Relaxed surfaces of Y2Zr2N3 (C2/m)

Miller indices refer to the conventional cell with roughly a = 11.4 Å, b = 3.4 Å, c = 5.7 Å, beta = 105.0°. A slab's termination, or an adsorbate's site, needn't be the most stable one. Unless it was free, the lattice is the bulk crystal's, which may come from another functional.

A (31-1) slab with Y4 beyond the crystal's formula (24 N, 20 Y and 16 Zr atoms), relaxed in PBEsol:
60
Lattice="7.1626 0 0 1.9012 12.1878 0 0 0 25.3168" pbc="T T F"
N 2.933 1.437 7.82
Y 3.888 3.504 7.822
Y 0.656 2.189 7.879
Y 5.285 8.607 7.85
Y 8.397 9.955 7.903
N 6.133 10.717 7.872
Zr 4.09 11.634 7.872
N 1.93 12.142 7.88
Zr 5.014 0.533 8.111
Zr 2.915 1.594 10.1
Zr 7.518 7.727 10.112
N 5.315 8.255 10.116
N 0.751 2.24 10.18
N 3.736 3.72 10.165
Y 1.523 4.569 10.21
N 5.005 0.691 10.284
Y 4.558 5.979 10.283
N 2.346 6.888 10.318
N 8.305 9.771 10.273
Y 6.069 10.602 10.318
Y 1.975 12.058 10.318
Zr 5.778 2.756 10.394
Zr 3.185 8.873 10.442
Zr 3.712 3.803 12.437
Zr 8.273 9.904 12.534
Y 0.854 2.099 12.634
N 5.792 2.926 12.604
N 1.574 4.422 12.57
N 4.52 5.889 12.639
Y 5.413 8.178 12.612
Y 4.945 0.621 12.683
Y 2.287 6.73 12.704
N 3.179 9.018 12.678
N 6.125 10.486 12.747
N 1.908 11.982 12.712
Zr 6.589 5.003 12.782
Zr 3.988 11.104 12.88
Zr 4.514 6.035 14.875
Zr 1.922 12.152 14.923
N 0.793 2.028 15.033
Y 5.724 2.849 14.999
Y 1.631 4.305 14.998
N 6.557 5.137 15.044
N 5.353 8.019 14.998
Y 3.142 8.928 15.034
N 5.047 0.479 15.137
Y 6.177 10.338 15.107
Zr 2.883 1.125 15.217
N 2.384 6.652 15.201
Zr 7.344 7.181 15.205
N 3.963 11.188 15.152
Zr 0.784 2.187 17.206
Y 5.142 0.531 17.438
N 5.769 2.765 17.437
Zr 3.61 3.274 17.445
N 1.566 4.19 17.445
Y 6.465 4.952 17.414
N 2.865 1.283 17.497
Y 2.414 6.3 17.467
Y 3.812 11.403 17.494

A (31-1) slab (15 N, 10 Y and 10 Zr atoms), relaxed in PBEsol:
35
Lattice="6.6375 0 0 2.8388 6.576 0 0 0 25.3168" pbc="T T F"
N 0.027 0.01 7.823
Zr 1.332 1.784 7.793
N 6.469 3.27 7.816
Y 4.796 1.596 7.87
N 2.955 3.296 7.851
Y 4.668 4.962 7.878
Zr 8.105 4.839 8.047
Zr 6.337 3.317 10.106
N 4.915 1.601 10.204
N 4.725 4.896 10.237
N 7.971 4.881 10.217
Y 0.144 0.022 10.258
Y 3.092 3.175 10.269
Zr 6.383 6.423 10.366
Zr 4.632 4.935 12.472
N 6.243 6.491 12.624
Y 5.051 1.604 12.662
N 3.219 3.201 12.658
Y 8.025 4.798 12.655
N 3.035 6.486 12.693
Zr 1.807 1.466 12.845
Y 3.347 3.226 15.048
Zr 2.894 6.554 14.951
N 1.714 1.505 15.08
N 5.105 1.52 15.1
N 8.161 4.801 15.113
Y 6.295 6.379 15.059
Zr 6.739 3.084 15.211
Zr 4.971 1.562 17.27
Y 1.771 1.44 17.439
Y 8.28 4.805 17.447
N 3.484 3.105 17.466
N 6.607 3.132 17.501
Zr 5.106 4.618 17.524
N 6.411 6.391 17.494

A (31-1) slab with NY6Zr2 beyond the crystal's formula (28 N, 24 Y and 20 Zr atoms), relaxed in PBEsol:
72
Lattice="7.1626 0 0 1.9012 12.1878 0 0 0 27.738" pbc="T T F"
N 2.939 1.455 7.824
Y 3.87 3.534 7.845
Y 5.244 8.631 7.833
Y 0.652 2.202 7.889
Y 8.4 9.937 7.883
N 6.128 10.746 7.85
Zr 4.082 11.654 7.862
N 1.923 12.164 7.87
Zr 5.015 0.539 8.099
Zr 7.442 7.79 10.028
Zr 2.922 1.601 10.109
N 5.327 8.27 10.14
N 0.755 2.241 10.203
N 3.734 3.731 10.174
Y 1.476 4.493 10.227
N 8.306 9.781 10.232
N 5.004 0.693 10.276
Y 4.658 5.952 10.278
Y 6.054 10.617 10.298
Y 1.976 12.069 10.315
Zr 5.773 2.767 10.411
Zr 3.232 8.969 10.432
Zr 3.716 3.813 12.434
Zr 8.267 9.867 12.474
N 5.787 2.917 12.645
N 1.567 4.423 12.601
Y 5.387 8.171 12.638
Y 4.945 0.63 12.683
Y 0.854 2.093 12.661
N 4.523 5.901 12.659
Y 2.281 6.735 12.705
N 3.172 9.029 12.655
N 6.114 10.504 12.698
N 1.892 11.974 12.734
Zr 6.585 4.983 12.786
Zr 3.965 11.089 12.851
Zr 4.526 6.022 14.887
N 6.599 5.137 15.004
N 2.377 6.607 15.04
Y 6.21 10.375 15.033
Zr 1.907 12.128 14.952
N 5.024 0.5 15.137
N 0.803 2.006 15.093
Y 5.736 2.83 15.077
Y 1.645 4.293 15.055
N 5.319 8.082 15.083
Y 3.104 8.94 15.1
N 3.968 11.21 15.079
Zr 2.874 1.11 15.304
Zr 7.387 7.244 15.264
Zr 0.817 2.156 17.327
Zr 5.259 8.141 17.306
Y 6.515 5.042 17.423
Y 2.437 6.493 17.44
Y 5.114 0.43 17.511
N 5.835 2.682 17.535
N 1.586 4.23 17.462
N 7.348 7.33 17.506
Y 3.833 11.159 17.46
N 2.856 1.192 17.564
Zr 3.669 3.322 17.629
N 3.164 8.84 17.598
Zr 8.212 9.321 17.71
Zr 1.575 4.383 19.639
Y 5.938 2.721 19.849
Y 2.721 1.389 19.893
N 3.651 3.468 19.914
N 6.568 4.947 19.868
Zr 4.409 5.457 19.876
N 2.363 6.364 19.888
Y 7.254 7.174 19.855
Y 3.247 8.479 19.905

A (31-1) slab with NY2Zr2 beyond the crystal's formula (28 N, 20 Y and 20 Zr atoms), relaxed in PBEsol:
68
Lattice="7.1626 0 0 1.9012 12.1878 0 0 0 25.3168" pbc="T T F"
N 2.936 1.45 7.819
N 1.544 4.679 7.817
Zr 6.789 5.49 7.81
N 7.469 7.521 7.816
Y 5.312 8.496 7.846
Zr 4.058 11.668 7.811
N 1.919 12.154 7.829
Y 0.716 2.293 7.88
Y 3.733 3.681 7.85
Y 8.32 9.872 7.903
N 6.097 10.755 7.86
Zr 5.026 0.554 8.059
Zr 2.303 6.712 8.064
Zr 2.92 1.581 10.109
Zr 7.448 7.67 10.1
N 5.008 0.704 10.228
N 0.783 2.207 10.212
N 3.734 3.679 10.236
N 2.396 6.809 10.23
N 5.311 8.311 10.191
Y 1.519 4.515 10.265
Y 4.604 5.966 10.272
N 8.263 9.791 10.264
Y 6.044 10.605 10.286
Y 1.974 12.063 10.272
Zr 5.798 2.785 10.351
Zr 3.163 8.867 10.363
Zr 3.736 3.794 12.46
Zr 8.263 9.892 12.482
N 5.802 2.938 12.615
N 1.582 4.407 12.65
N 3.173 9.03 12.636
Y 4.958 0.628 12.657
Y 0.841 2.091 12.66
N 4.526 5.877 12.681
Y 2.329 6.724 12.654
Y 5.37 8.183 12.663
N 6.118 10.5 12.667
N 1.897 11.97 12.702
Zr 6.599 5.016 12.835
Zr 3.963 11.114 12.856
Y 5.726 2.844 15.044
Y 1.656 4.302 15.031
Zr 4.536 6.04 14.954
Y 3.095 8.942 15.045
Zr 1.901 12.122 14.965
N 5.015 0.513 15.105
N 0.79 2.016 15.089
N 6.599 5.116 15.052
N 2.388 6.596 15.126
N 5.303 8.098 15.087
Y 6.18 10.392 15.052
N 3.965 11.229 15.081
Zr 2.878 1.138 15.208
Zr 7.414 7.238 15.217
Zr 0.772 2.166 17.258
Zr 5.397 8.195 17.253
Y 5.082 0.427 17.436
Y 6.542 5.036 17.414
N 2.862 1.269 17.498
N 5.78 2.754 17.488
Zr 3.641 3.24 17.506
N 1.602 4.152 17.457
Y 2.387 6.411 17.471
N 7.393 7.386 17.501
Zr 8.073 9.418 17.507
N 6.155 10.229 17.5
Y 3.966 11.226 17.467

A (31-1) slab with Y4Zr2 beyond the crystal's formula (24 N, 20 Y and 18 Zr atoms), relaxed in PBEsol:
62
Lattice="7.1626 0 0 1.9012 12.1878 0 0 0 25.3168" pbc="T T F"
N 2.925 1.462 7.821
Zr 4.077 11.66 7.844
N 0.017 0.004 7.867
Y 0.671 2.241 7.881
Y 3.879 3.614 7.863
Y 5.249 8.503 7.868
Y 8.369 9.967 7.923
N 6.09 10.754 7.876
Zr 5.001 0.556 8.097
Zr 2.208 6.806 8.171
Zr 2.917 1.593 10.097
N 0.757 2.227 10.188
N 3.754 3.691 10.212
Y 4.605 5.959 10.219
N 2.378 6.784 10.227
Zr 7.467 7.776 10.151
N 5.329 8.292 10.158
N 4.998 0.691 10.27
Y 1.5 4.513 10.251
N 8.279 9.837 10.31
Y 6.042 10.616 10.309
Y 1.978 12.068 10.301
Zr 5.778 2.743 10.399
Zr 3.16 8.876 10.36
Zr 3.724 3.809 12.442
Zr 8.279 9.897 12.51
Y 0.856 2.099 12.639
N 5.795 2.922 12.614
N 1.579 4.415 12.602
N 4.516 5.871 12.649
Y 4.943 0.62 12.677
Y 2.327 6.735 12.66
Y 5.372 8.172 12.657
N 3.184 9.037 12.668
N 6.12 10.492 12.715
N 1.904 11.985 12.703
Zr 6.583 5.01 12.807
Zr 3.975 11.098 12.875
Zr 1.921 12.164 14.918
N 0.8 2.029 15.046
Y 5.722 2.84 15.015
Y 1.658 4.291 15.008
N 6.583 5.07 15.006
Zr 4.539 6.032 14.957
N 5.041 0.493 15.129
N 5.321 8.124 15.09
Y 3.094 8.948 15.097
Y 6.199 10.394 15.066
N 3.946 11.216 15.105
Zr 2.881 1.126 15.219
N 2.371 6.615 15.158
Zr 7.395 7.131 15.166
Zr 5.492 8.101 17.146
Zr 0.797 2.163 17.219
Y 5.128 0.479 17.435
N 1.61 4.153 17.441
Y 6.493 4.94 17.394
Y 2.45 6.404 17.448
N 2.874 1.257 17.496
N 5.781 2.716 17.45
Zr 3.622 3.247 17.473
Y 3.82 11.293 17.454
